Relaxed structures from a DFT study of these cases:
- tricarbonyl(trimethylenemethane)ruthenium adsorbed on a full inhibitor layer of ethanol (bound by EtOH + OH* → C2H5O* + H2O; 4.1 per nm²) on amorphous TiO2 with 4.1 OH per nm²
- the reaction [C2H5O]* + Ru(tmm)(CO)3 → [C2H5O]Ru(tmm)(CO)2* + CO (Ru(tmm)(CO)3 = tricarbonyl(trimethylenemethane)ruthenium) at a full inhibitor layer of ethanol (bound by EtOH + OH* → C2H5O* + H2O; 4.1 per nm²) on amorphous TiO2 with 4.1 OH per nm²
- the reaction Ru(tmm)(CO)3 → Ru(tmm)(CO)2* + CO (Ru(tmm)(CO)3 = tricarbonyl(trimethylenemethane)ruthenium) at a full inhibitor layer of ethanol (bound by EtOH + OH* → C2H5O* + H2O; 4.1 per nm²) on amorphous TiO2 with 4.1 OH per nm²
- tricarbonyl(trimethylenemethane)ruthenium adsorbed on a full inhibitor layer of ethanol (bound by EtOH + OH* → C2H5O* + H2O; 4.1 per nm²), less one molecule per cell, on amorphous TiO2 with 4.1 OH per nm²
- the reaction O-H* + Ru(tmm)(CO)3 → O-Ru(CO)3(tmm·H)* (Ru(tmm)(CO)3 = tricarbonyl(trimethylenemethane)ruthenium) at a full inhibitor layer of ethanol (bound by EtOH + OH* → C2H5O* + H2O; 4.1 per nm²), less one molecule per cell, on amorphous TiO2 with 4.1 OH per nm²
- the reaction [C2H5O]* + Ru(tmm)(CO)3 → [C2H5O]Ru(tmm)(CO)2* + CO (Ru(tmm)(CO)3 = tricarbonyl(trimethylenemethane)ruthenium) at a full inhibitor layer of ethanol (bound by EtOH + OH* → C2H5O* + H2O; 4.1 per nm²), less one molecule per cell, on amorphous TiO2 with 4.1 OH per nm²
- the reaction Ru(tmm)(CO)3 → Ru(tmm)(CO)2* + CO (Ru(tmm)(CO)3 = tricarbonyl(trimethylenemethane)ruthenium) at a full inhibitor layer of ethanol (bound by EtOH + OH* → C2H5O* + H2O; 4.1 per nm²), less one molecule per cell, on amorphous TiO2 with 4.1 OH per nm²

They can include metastable forms and reference structures, such as a clean host or a free molecule. Learned potentials proposed many of the starting structures, and made any amorphous part.

A slab (C18H36O77RuTi36), relaxed in r2SCAN+rVV10 with the first 47 atoms held:
168
Lattice="13 0 0 -6.5 11.2583 0 0 0 30" pbc="T T F"
O 7.145 3.862 6
O -3.152 5.491 6.403
O 4.19 3.112 6.476
O 3.922 0.177 6.751
Ti 8.773 4.061 6.781
O -2.293 8.465 6.923
O 9.6 2.466 7.042
Ti 5.65 3.967 7.07
Ti -2.344 6.75 7.475
Ti 3.905 1.723 7.724
O 5.365 5.664 7.66
Ti -2.189 10.043 7.885
O -0.652 6.258 7.987
Ti 9.406 1.253 8.396
O 8.118 4.448 8.43
O 4.618 8.38 8.356
O 4.009 11.092 8.418
O 5.609 2.754 8.466
O 7.615 0.843 8.588
O 2.293 1.978 8.579
O -0.467 9.516 8.633
O -3.709 9.711 8.83
Ti 5.281 6.845 9.042
O 4.681 0.531 9.054
O -3.212 6.684 9.059
O 7.301 7.459 9.077
O 1.489 4.777 9.332
O 6.505 10.214 9.357
Ti 4.756 9.804 9.48
Ti 6.247 1.338 9.596
Ti 8.244 5.801 9.605
Ti 0.101 5.889 9.558
Ti -5.105 9.102 9.731
O 9.809 2.031 9.945
O 3.756 6.204 9.909
Ti 1.299 1.832 10.098
Ti 0.307 9.35 10.187
O 2.165 9.78 10.227
O -0.526 1.768 10.281
O 6.402 5.481 10.282
O 0.693 7.411 10.531
Ti 2.87 4.807 10.566
O -1.097 5.112 10.661
O 4.293 3.589 10.766
O 5.373 8.192 10.752
O -0.17 11.157 10.923
O 1.778 0.325 10.963
O 6.8 2.594 11.065
Ti 10.989 1.4 11.19
O 8.906 5.031 11.151
O 1.8 3.077 11.332
O -1.36 8.974 11.314
O 4.399 10.715 11.268
Ti 5.806 4.26 11.439
O -4.4 8.726 11.426
Ti -2.446 4.913 11.819
Ti 2.665 10.103 11.952
O 10.696 3.034 12.147
O 1.992 5.451 12.128
O 8.792 0.716 12.177
Ti -2.842 8.591 12.288
O 4.704 5.635 12.385
Ti 1.49 7.274 12.372
Ti 5.051 7.552 12.378
O 3.15 8.18 12.421
O 0.946 9.407 12.425
O -2.447 6.751 12.504
Ti 2.192 0.126 12.725
Ti 7.482 1.849 12.671
Ti -0.711 10.458 12.656
O -2.687 10.556 12.767
O 6.821 7.019 12.977
O 11.926 1.186 13.078
Ti 1.863 3.477 13.194
O 6.343 3.938 13.32
O 6.177 0.848 13.353
O 2.239 1.699 13.54
O 5.482 8.982 13.564
O -5.538 10.352 13.591
O -2.222 4.726 13.782
O 0.585 7.077 13.835
Ti -1.462 2.957 13.88
O 0.255 3.569 13.987
Ti 7.361 8.364 13.993
Ti 5.49 10.838 13.982
O 8.384 2.633 14.146
O -3.697 8.184 14.064
O -1.019 9.284 14.125
O 3.538 10.617 14.126
Ti 4.745 5.012 14.205
O 3.23 4.068 14.264
Ti -2.918 6.419 14.337
O 4.335 6.718 14.727
O 8.557 5.646 14.918
Ti 7.461 4.207 14.972
Ti -0.127 8.258 15.259
O 10.764 2.419 15.419
H 5.039 0.331 15.512
O 7.837 0.38 15.546
O -1.514 6.669 15.54
O 12.544 0.013 15.605
O 5.907 4.742 15.661
O 6.875 8.016 15.7
O 1.538 8.918 15.662
Ti 2.833 10.149 15.737
Ti 9.038 1.902 15.829
H 0.758 5.234 15.826
H 5.603 1.97 15.869
H 1.602 1.75 15.958
H -5.088 10.541 16.027
Ti 5.127 7.629 16.124
C 5.534 0.95 16.257
H -1.644 4.824 16.447
O 4.2 9.145 16.407
C -5.861 11.16 16.497
C 6.884 0.394 16.643
O 8.135 3.271 16.552
C -1.168 5.793 16.632
H -2.661 9.844 16.627
C 0.333 5.635 16.745
C 1.196 1.266 16.846
O -0.922 8.786 16.837
O 9.7 0.426 17.021
H 0.821 6.585 16.993
H -2.872 8.14 17.014
H 0.283 10.63 17.013
H 4.914 0.987 17.157
C -2.25 9.022 17.231
H 0.426 1.912 17.273
H 6.788 10.619 17.384
H 7.301 0.988 17.465
H 8.818 6.04 17.465
H -1.587 6.229 17.543
H 11.629 0.775 17.637
H 2.001 1.156 17.577
H 0.561 4.949 17.564
O 4.922 6.819 17.711
C 10.641 0.662 18.078
H 10.482 4.347 18.371
H 3.249 5.879 18.415
C 8.253 5.9 18.379
H 3.177 7.653 18.419
H 10.361 1.617 18.54
O 4.696 3.734 18.483
C 5.846 3.755 18.492
H 7.414 6.567 18.533
C 3.826 6.788 18.611
Ru 7.727 3.718 18.689
C -2.324 9.349 18.708
H 4.445 9.873 18.681
H -1.72 10.228 18.943
H -3.358 9.549 18.999
C 4.106 10.816 19.11
C 9.835 4.249 19.233
H -1.958 8.512 19.306
C 7.702 2.056 19.544
C 8.854 5.254 19.494
H 3.097 10.689 19.504
H 4.764 11.079 19.941
C 4.316 6.803 20.043
H 10.239 3.695 20.071
O 7.689 1.111 20.208
H 4.927 5.923 20.243
H 4.911 7.697 20.239
C 7.907 4.862 20.512
H 7.072 5.523 20.712
H 3.467 6.796 20.729
H 8.267 4.299 21.365

A slab (C12H30O75Ti36), relaxed in r2SCAN+rVV10 with the first 47 atoms held:
153
Lattice="13 0 0 -6.5 11.2583 0 0 0 27.5" pbc="T T F"
O 7.145 3.862 6
O -3.152 5.491 6.403
O 4.19 3.112 6.476
O 3.922 0.177 6.751
Ti 8.773 4.061 6.781
O -2.293 8.465 6.923
O 9.6 2.466 7.042
Ti 5.65 3.967 7.069
Ti -2.344 6.75 7.476
Ti 3.905 1.723 7.724
O 5.365 5.664 7.66
Ti -2.189 10.043 7.885
O -0.652 6.258 7.987
Ti 9.406 1.253 8.396
O 8.118 4.448 8.43
O 4.618 8.38 8.356
O 4.009 11.092 8.418
O 5.609 2.754 8.466
O 7.615 0.843 8.588
O 2.293 1.978 8.579
O -0.467 9.516 8.633
O -3.709 9.711 8.83
Ti 5.281 6.845 9.042
O 4.681 0.531 9.054
O -3.212 6.684 9.059
O 7.301 7.459 9.077
O 1.489 4.777 9.332
O 6.505 10.214 9.357
Ti 4.756 9.804 9.48
Ti 6.247 1.338 9.596
Ti 8.244 5.801 9.605
Ti 0.101 5.889 9.558
Ti -5.105 9.102 9.731
O 9.809 2.031 9.945
O 3.756 6.204 9.909
Ti 1.299 1.832 10.098
Ti 0.307 9.35 10.187
O 2.165 9.78 10.227
O -0.526 1.768 10.281
O 6.402 5.481 10.282
O 0.693 7.411 10.531
Ti 2.87 4.807 10.566
O -1.097 5.112 10.661
O 4.293 3.589 10.766
O 5.373 8.192 10.752
O -0.17 11.157 10.923
O 1.778 0.325 10.963
O 6.797 2.591 11.058
Ti 10.99 1.399 11.188
O 8.904 5.029 11.15
O 1.804 3.075 11.333
O -1.361 8.974 11.312
O 4.398 10.711 11.27
Ti 5.806 4.263 11.445
O -4.397 8.728 11.425
Ti -2.448 4.917 11.818
Ti 2.668 10.092 11.945
O 10.705 3.038 12.137
O 1.997 5.453 12.129
O 8.796 0.699 12.174
Ti -2.842 8.591 12.292
O 4.716 5.635 12.407
Ti 1.481 7.271 12.379
Ti 5.055 7.554 12.377
O 3.144 8.171 12.437
O 0.944 9.399 12.426
O -2.457 6.752 12.509
Ti 2.2 0.141 12.723
Ti 7.482 1.835 12.654
Ti -0.709 10.452 12.66
O -2.683 10.561 12.766
O 6.824 7.038 12.977
O 11.94 1.19 13.068
Ti 1.886 3.487 13.194
O 6.363 3.931 13.311
O 6.191 0.834 13.367
O 5.474 9.006 13.534
O 2.251 1.708 13.552
O -5.538 10.368 13.573
O -2.236 4.724 13.784
O 0.57 7.061 13.841
Ti -1.439 2.967 13.863
O 0.275 3.591 13.973
Ti 7.357 8.395 13.979
Ti 5.484 10.849 13.982
O 8.41 2.605 14.114
O -3.708 8.19 14.065
O -1.031 9.27 14.125
Ti 4.787 4.998 14.228
O 3.547 10.634 14.186
O 3.253 4.083 14.266
Ti -2.946 6.414 14.341
O 4.425 6.703 14.797
O 8.528 5.654 14.926
Ti 7.501 4.155 14.984
Ti -0.139 8.245 15.262
O 10.823 2.401 15.396
H 5.079 0.333 15.554
O 7.839 0.385 15.616
O -1.565 6.667 15.568
O 6.068 11.254 15.607
O 5.924 4.614 15.681
O 6.857 8.102 15.694
O 1.513 8.913 15.658
Ti 9.085 1.894 15.794
Ti 2.825 10.136 15.782
H 5.623 1.977 15.917
H 0.57 5.084 15.912
H -4.959 10.776 15.869
H 1.345 1.988 16.015
Ti 5.158 7.653 16.2
C 5.55 0.961 16.309
C -5.783 11.231 16.431
O 8.246 3.262 16.512
H -1.863 4.863 16.529
O 4.149 9.128 16.523
H -2.656 9.826 16.502
C 6.897 0.411 16.719
C -1.311 5.796 16.691
C 0.172 5.531 16.821
C 1.089 1.371 16.876
O -0.927 8.785 16.851
O 9.726 0.42 17.043
H 0.723 6.452 17.047
H -2.889 8.163 17.022
H 0.288 10.647 17.09
H 4.905 0.996 17.191
C -2.265 9.055 17.182
H -5.994 10.573 17.283
H 0.266 1.845 17.414
H 7.314 1.015 17.535
H 1.959 1.324 17.536
H 7.869 6.147 17.453
H -1.708 6.288 17.583
H 11.659 0.272 17.726
H 0.35 4.848 17.655
O 5.252 6.745 17.727
C 10.666 0.485 18.115
H 10.912 2.63 18.078
H 5.852 4.833 18.113
C 6.013 5.841 18.503
C 7.488 6.187 18.474
C -2.38 9.504 18.626
C 10.619 1.844 18.779
H -1.776 10.395 18.804
H 3.906 10.954 18.827
H 7.659 7.192 18.867
H -3.42 9.734 18.87
H 8.049 5.471 19.08
H 9.617 2.067 19.15
H -2.033 8.719 19.301
H 5.625 5.885 19.527
H 11.312 1.871 19.624

A slab (C12H30O75Ti36), relaxed in r2SCAN+rVV10 with the first 47 atoms held:
153
Lattice="13 0 0 -6.5 11.2583 0 0 0 27.5" pbc="T T F"
O 7.145 3.862 6
O -3.152 5.491 6.403
O 4.19 3.112 6.476
O 3.922 0.177 6.751
Ti 8.773 4.061 6.781
O -2.293 8.465 6.923
O 9.6 2.466 7.042
Ti 5.65 3.967 7.069
Ti -2.344 6.75 7.476
Ti 3.905 1.723 7.724
O 5.365 5.664 7.66
Ti -2.189 10.043 7.885
O -0.652 6.258 7.987
Ti 9.406 1.253 8.396
O 8.118 4.448 8.43
O 4.618 8.38 8.356
O 4.009 11.092 8.418
O 5.609 2.754 8.466
O 7.615 0.843 8.588
O 2.293 1.978 8.579
O -0.467 9.516 8.633
O -3.709 9.711 8.83
Ti 5.281 6.845 9.042
O 4.681 0.531 9.054
O -3.212 6.684 9.059
O 7.301 7.459 9.077
O 1.489 4.777 9.332
O 6.505 10.214 9.357
Ti 4.756 9.804 9.48
Ti 6.247 1.338 9.596
Ti 8.244 5.801 9.605
Ti 0.101 5.889 9.558
Ti -5.105 9.102 9.731
O 9.809 2.031 9.945
O 3.756 6.204 9.909
Ti 1.299 1.832 10.098
Ti 0.307 9.35 10.187
O 2.165 9.78 10.227
O -0.526 1.768 10.281
O 6.402 5.481 10.282
O 0.693 7.411 10.531
Ti 2.87 4.807 10.566
O -1.097 5.112 10.661
O 4.293 3.589 10.766
O 5.373 8.192 10.752
O -0.17 11.157 10.923
O 1.778 0.325 10.963
O 6.796 2.591 11.055
O 8.908 5.027 11.149
Ti 10.99 1.401 11.189
O 1.8 3.08 11.33
O -1.366 8.972 11.303
O 4.396 10.714 11.267
Ti 5.805 4.264 11.444
O -4.394 8.735 11.429
Ti -2.445 4.919 11.821
Ti 2.668 10.094 11.946
O 10.706 3.039 12.142
O 1.997 5.453 12.13
O 8.791 0.7 12.17
Ti -2.835 8.593 12.296
O 4.716 5.636 12.403
Ti 1.485 7.272 12.384
Ti 5.058 7.556 12.378
O 3.146 8.173 12.434
O 0.942 9.399 12.425
O -2.46 6.751 12.511
Ti 2.198 0.138 12.724
Ti 7.478 1.837 12.65
Ti -0.711 10.458 12.653
O -2.682 10.569 12.757
O 6.825 7.038 12.975
O 11.939 1.185 13.073
Ti 1.885 3.492 13.192
O 6.359 3.925 13.31
O 6.193 0.832 13.371
O 2.266 1.714 13.532
O 5.481 9.013 13.528
O -5.528 10.371 13.604
O -2.221 4.73 13.791
Ti -1.439 2.961 13.866
O 0.59 7.057 13.855
O 0.277 3.577 13.976
Ti 7.359 8.392 13.982
Ti 5.485 10.849 13.996
O 8.411 2.61 14.102
O -3.706 8.184 14.075
O -1.053 9.254 14.094
Ti 4.782 5.002 14.225
O 3.542 10.628 14.177
O 3.254 4.081 14.266
Ti -2.941 6.413 14.347
O 4.416 6.709 14.785
O 8.533 5.642 14.922
Ti 7.493 4.156 14.98
Ti -0.148 8.26 15.246
O 10.816 2.404 15.399
O -1.528 6.663 15.548
H 5.084 0.3 15.579
O 7.836 0.381 15.627
O 1.51 8.924 15.647
O 6.044 11.256 15.626
O 5.92 4.629 15.678
O 6.85 8.085 15.692
Ti 9.074 1.892 15.776
H -0.484 4.914 15.828
Ti 2.827 10.136 15.778
H 1.656 1.689 15.881
H 5.612 1.952 15.93
H -5.108 10.492 16.068
Ti 5.148 7.642 16.198
C 5.549 0.938 16.329
C -0.91 5.714 16.438
O 8.23 3.253 16.505
O 4.147 9.123 16.519
H -2.698 9.811 16.51
C -5.858 11.156 16.512
C 6.902 0.407 16.739
C 1.246 1.257 16.793
O -0.943 8.804 16.826
H -0.082 6.234 16.941
O 9.755 0.437 17.014
H 10.257 4.711 16.978
H -2.883 8.132 17.004
H 0.306 10.644 17.117
H 4.905 0.972 17.211
H 0.507 1.948 17.203
C -2.283 9.039 17.174
H 6.785 10.671 17.427
H 7.32 1.021 17.546
H 2.057 1.15 17.518
C -1.894 5.201 17.461
H 7.838 6.135 17.469
H 11.551 1.232 17.599
O 5.231 6.738 17.728
C 10.754 0.614 18.017
H -1.403 4.467 18.103
H 5.81 4.821 18.122
H -2.266 6.016 18.085
H 4.666 10.889 18.255
C 5.977 5.83 18.512
C 7.455 6.163 18.491
C -2.398 9.461 18.625
H -1.818 10.366 18.814
H 7.635 7.162 18.897
H -3.442 9.659 18.88
H 9.717 2.243 18.985
H 8.01 5.435 19.086
C 10.144 1.269 19.238
H -2.025 8.675 19.285
H 5.582 5.879 19.533
H 9.354 0.646 19.661
H 10.909 1.421 20.003

A slab (C19H36O78RuTi36), relaxed in r2SCAN+rVV10 with the first 47 atoms held:
170
Lattice="13 0 0 -6.5 11.2583 0 0 0 30" pbc="T T F"
O 7.145 3.862 6
O -3.152 5.491 6.403
O 4.19 3.112 6.476
O 3.922 0.177 6.751
Ti 8.773 4.061 6.781
O -2.293 8.465 6.923
O 9.6 2.466 7.042
Ti 5.65 3.967 7.07
Ti -2.344 6.75 7.475
Ti 3.905 1.723 7.724
O 5.365 5.664 7.66
Ti -2.189 10.043 7.885
O -0.652 6.258 7.987
Ti 9.406 1.253 8.396
O 8.118 4.448 8.43
O 4.618 8.38 8.356
O 4.009 11.092 8.418
O 5.609 2.754 8.466
O 7.615 0.843 8.588
O 2.293 1.978 8.579
O -0.467 9.516 8.633
O -3.709 9.711 8.83
Ti 5.281 6.845 9.042
O 4.681 0.531 9.054
O -3.212 6.684 9.059
O 7.301 7.459 9.077
O 1.489 4.777 9.332
O 6.505 10.214 9.357
Ti 4.756 9.804 9.48
Ti 6.247 1.338 9.596
Ti 8.244 5.801 9.605
Ti 0.101 5.889 9.558
Ti -5.105 9.102 9.731
O 9.809 2.031 9.945
O 3.756 6.204 9.909
Ti 1.299 1.832 10.098
Ti 0.307 9.35 10.187
O 2.165 9.78 10.227
O -0.526 1.768 10.281
O 6.402 5.481 10.282
O 0.693 7.411 10.531
Ti 2.87 4.807 10.566
O -1.097 5.112 10.661
O 4.293 3.589 10.766
O 5.373 8.192 10.752
O -0.17 11.157 10.923
O 1.778 0.325 10.963
O 6.798 2.59 11.058
Ti 10.992 1.398 11.186
O 8.908 5.036 11.153
O 1.803 3.077 11.334
O -1.363 8.972 11.314
O 4.392 10.711 11.264
Ti 5.806 4.263 11.444
O -4.401 8.719 11.426
Ti -2.446 4.922 11.822
Ti 2.667 10.09 11.945
O 10.706 3.039 12.133
O 1.998 5.455 12.13
O 8.791 0.691 12.182
Ti -2.845 8.587 12.294
O 4.715 5.639 12.41
Ti 1.473 7.271 12.387
Ti 5.054 7.56 12.374
O 3.14 8.166 12.445
O 0.942 9.389 12.423
O -2.443 6.752 12.522
Ti 2.211 0.153 12.724
Ti 7.476 1.832 12.657
Ti -0.711 10.445 12.662
O -2.681 10.555 12.768
O 6.821 7.039 12.975
O 11.953 1.187 13.053
Ti 1.893 3.498 13.197
O 6.361 3.93 13.306
O 6.184 0.83 13.365
O 2.278 1.721 13.549
O 5.486 9.028 13.498
O -5.521 10.377 13.575
Ti -1.433 2.963 13.848
O -2.237 4.721 13.79
O 0.56 7.046 13.852
O 0.28 3.586 13.958
Ti 7.359 8.404 13.959
Ti 5.499 10.86 13.989
O 8.399 2.603 14.113
O -3.713 8.19 14.062
O -1.023 9.266 14.132
Ti 4.805 4.993 14.223
O 3.564 10.634 14.2
O 3.26 4.103 14.278
Ti -2.936 6.409 14.354
O 4.471 6.702 14.833
O 8.52 5.667 14.916
Ti 7.511 4.151 14.987
Ti -0.129 8.242 15.267
O 10.819 2.351 15.358
H 5.099 0.474 15.531
O 12.594 0.01 15.607
O 7.847 0.383 15.612
O -1.605 6.684 15.631
O 1.533 8.925 15.62
O 5.928 4.59 15.682
O 6.826 8.142 15.679
Ti 9.089 1.886 15.798
Ti 2.843 10.14 15.792
H -4.956 10.728 15.908
H 1.425 1.958 16
H 5.696 2.075 15.987
Ti 5.172 7.648 16.242
C 5.583 1.042 16.322
H -0.964 4.004 16.394
C -5.769 11.226 16.449
O 8.274 3.279 16.506
H 2.706 6.302 16.454
O 4.176 9.121 16.544
H -2.536 9.985 16.503
H 0.321 5.203 16.582
C 6.906 0.425 16.716
C 1.149 1.361 16.87
C -1.657 5.99 16.906
O -0.887 8.824 16.852
O 9.734 0.424 17.042
C -0.644 4.873 16.963
H -2.677 5.61 17.048
H -2.889 8.347 17.03
H 0.26 10.658 17.064
H 4.93 1.058 17.198
H 3.855 4.187 17.213
H 7.592 6.231 17.191
C -2.203 9.194 17.188
H -6.018 10.597 17.312
H 0.349 1.875 17.405
H 7.353 0.989 17.545
H 2.019 1.298 17.529
C 2.407 6.443 17.49
H 11.686 0.472 17.677
H -1.459 6.744 17.67
H 1.691 7.24 17.662
O 5.688 6.735 17.775
H -0.503 4.568 18.003
C 10.689 0.548 18.103
C 7.013 6.295 18.115
H 10.686 2.709 18.151
C 3.414 4.344 18.192
C 2.372 5.299 18.352
H 6.926 5.291 18.536
H 7.753 8.249 18.61
C -2.278 9.656 18.629
C 10.504 1.866 18.822
H -1.604 10.495 18.805
H 4.034 10.966 18.781
H 3.468 3.516 18.887
H -3.295 9.973 18.875
Ru 3.983 6.348 19.096
C 7.658 7.266 19.075
H 9.496 1.956 19.229
H 8.658 6.915 19.343
H -1.998 8.849 19.31
H 11.214 1.939 19.648
C 6.504 2.769 19.596
O 5.633 2.068 19.734
C 2.043 5.612 19.719
C 3.794 8.078 19.797
H 1.313 6.39 19.91
H 7.074 7.364 19.992
O 3.565 9.099 20.284
H 2.077 4.816 20.455
C 4.929 5.68 20.577
O 5.429 5.23 21.512

A slab (C18H36O77RuTi36), relaxed in r2SCAN+rVV10 with the first 47 atoms held:
168
Lattice="13 0 0 -6.5 11.2583 0 0 0 30" pbc="T T F"
O 7.145 3.862 6
O -3.152 5.491 6.403
O 4.19 3.112 6.476
O 3.922 0.177 6.751
Ti 8.773 4.061 6.781
O -2.293 8.465 6.923
O 9.6 2.466 7.042
Ti 5.65 3.967 7.07
Ti -2.344 6.75 7.475
Ti 3.905 1.723 7.724
O 5.365 5.664 7.66
Ti -2.189 10.043 7.885
O -0.652 6.258 7.987
Ti 9.406 1.253 8.396
O 8.118 4.448 8.43
O 4.618 8.38 8.356
O 4.009 11.092 8.418
O 5.609 2.754 8.466
O 7.615 0.843 8.588
O 2.293 1.978 8.579
O -0.467 9.516 8.633
O -3.709 9.711 8.83
Ti 5.281 6.845 9.042
O 4.681 0.531 9.054
O -3.212 6.684 9.059
O 7.301 7.459 9.077
O 1.489 4.777 9.332
O 6.505 10.214 9.357
Ti 4.756 9.804 9.48
Ti 6.247 1.338 9.596
Ti 8.244 5.801 9.605
Ti 0.101 5.889 9.558
Ti -5.105 9.102 9.731
O 9.809 2.031 9.945
O 3.756 6.204 9.909
Ti 1.299 1.832 10.098
Ti 0.307 9.35 10.187
O 2.165 9.78 10.227
O -0.526 1.768 10.281
O 6.402 5.481 10.282
O 0.693 7.411 10.531
Ti 2.87 4.807 10.566
O -1.097 5.112 10.661
O 4.293 3.589 10.766
O 5.373 8.192 10.752
O -0.17 11.157 10.923
O 1.778 0.325 10.963
O 6.796 2.59 11.058
Ti 10.992 1.397 11.185
O 8.91 5.038 11.154
O 1.799 3.08 11.331
O -1.368 8.972 11.303
O 4.392 10.711 11.263
Ti 5.805 4.265 11.443
O -4.396 8.725 11.429
Ti -2.444 4.925 11.825
Ti 2.669 10.089 11.946
O 10.714 3.04 12.134
O 1.997 5.455 12.132
O 8.791 0.692 12.178
Ti -2.839 8.589 12.3
O 4.712 5.64 12.4
Ti 1.47 7.271 12.387
Ti 5.052 7.562 12.376
O 3.139 8.167 12.443
O 0.94 9.391 12.422
O -2.437 6.752 12.528
Ti 2.205 0.146 12.725
Ti 7.473 1.826 12.651
Ti -0.713 10.446 12.655
O -2.683 10.562 12.761
O 6.818 7.038 12.975
O 11.963 1.182 13.053
Ti 1.895 3.499 13.195
O 6.356 3.936 13.307
O 6.186 0.823 13.372
O 2.284 1.721 13.533
O 5.487 9.029 13.505
O -5.517 10.375 13.603
Ti -1.422 2.961 13.845
O -2.226 4.721 13.793
O 0.553 7.045 13.848
O 0.288 3.583 13.972
Ti 7.361 8.397 13.967
Ti 5.497 10.859 13.999
O 8.39 2.611 14.101
O -3.715 8.183 14.067
O -1.052 9.233 14.093
Ti 4.804 4.994 14.212
O 3.552 10.633 14.185
O 3.267 4.095 14.275
Ti -2.92 6.408 14.364
O 4.449 6.708 14.798
O 8.535 5.671 14.923
Ti 7.512 4.165 14.983
O 10.812 2.336 15.339
Ti -0.144 8.248 15.255
O 12.566 0.008 15.625
O 7.838 0.388 15.623
H 5.093 0.484 15.564
O 1.512 8.94 15.607
O 5.933 4.622 15.678
O -1.595 6.683 15.658
O 6.821 8.113 15.684
Ti 9.078 1.889 15.774
Ti 2.831 10.148 15.78
H 1.664 1.718 15.893
H 5.708 2.088 15.979
H -5.086 10.511 16.077
Ti 5.147 7.645 16.212
C 5.587 1.065 16.339
H 2.647 6.129 16.333
O 8.28 3.287 16.496
H -1.372 3.987 16.535
O 4.163 9.122 16.519
H -2.577 10.037 16.451
C -5.84 11.173 16.518
C 6.907 0.447 16.737
H 0.108 4.953 16.667
C 1.259 1.277 16.804
O -0.925 8.884 16.809
H -2.926 8.39 16.95
O 9.759 0.441 17.009
C -1.703 6.077 16.976
C -0.895 4.806 17.067
C -2.249 9.238 17.13
H 0.259 10.684 17.095
H 4.939 1.11 17.219
H 0.522 1.964 17.224
H -2.763 5.887 17.178
H 3.866 4.137 17.31
H 7.471 6.118 17.291
C 2.29 6.317 17.341
H 1.537 7.092 17.436
H 6.797 10.689 17.432
H 2.074 1.17 17.525
H 7.362 1.019 17.556
H 11.562 1.233 17.58
H -1.348 6.83 17.682
O 5.573 6.74 17.773
C 10.756 0.64 18.017
H -0.797 4.52 18.118
C 6.865 6.271 18.187
C 3.367 4.337 18.252
C 2.27 5.242 18.286
H 4.649 10.918 18.293
H 7.675 8.221 18.57
C -2.354 9.678 18.576
H 6.719 5.303 18.67
H -3.379 9.979 18.808
H -1.693 10.523 18.776
H 9.745 2.32 18.923
H 3.432 3.566 19.01
Ru 3.791 6.43 19.016
C 7.516 7.28 19.103
C 10.144 1.342 19.208
H -2.076 8.866 19.25
H 8.487 6.908 19.44
C 3.489 8.215 19.508
H 9.34 0.745 19.637
C 1.861 5.648 19.607
H 1.084 6.398 19.699
O 3.189 9.281 19.833
H 10.903 1.497 19.978
H 6.899 7.472 19.982
H 1.899 4.919 20.409
C 4.679 5.954 20.606
O 5.143 5.627 21.608
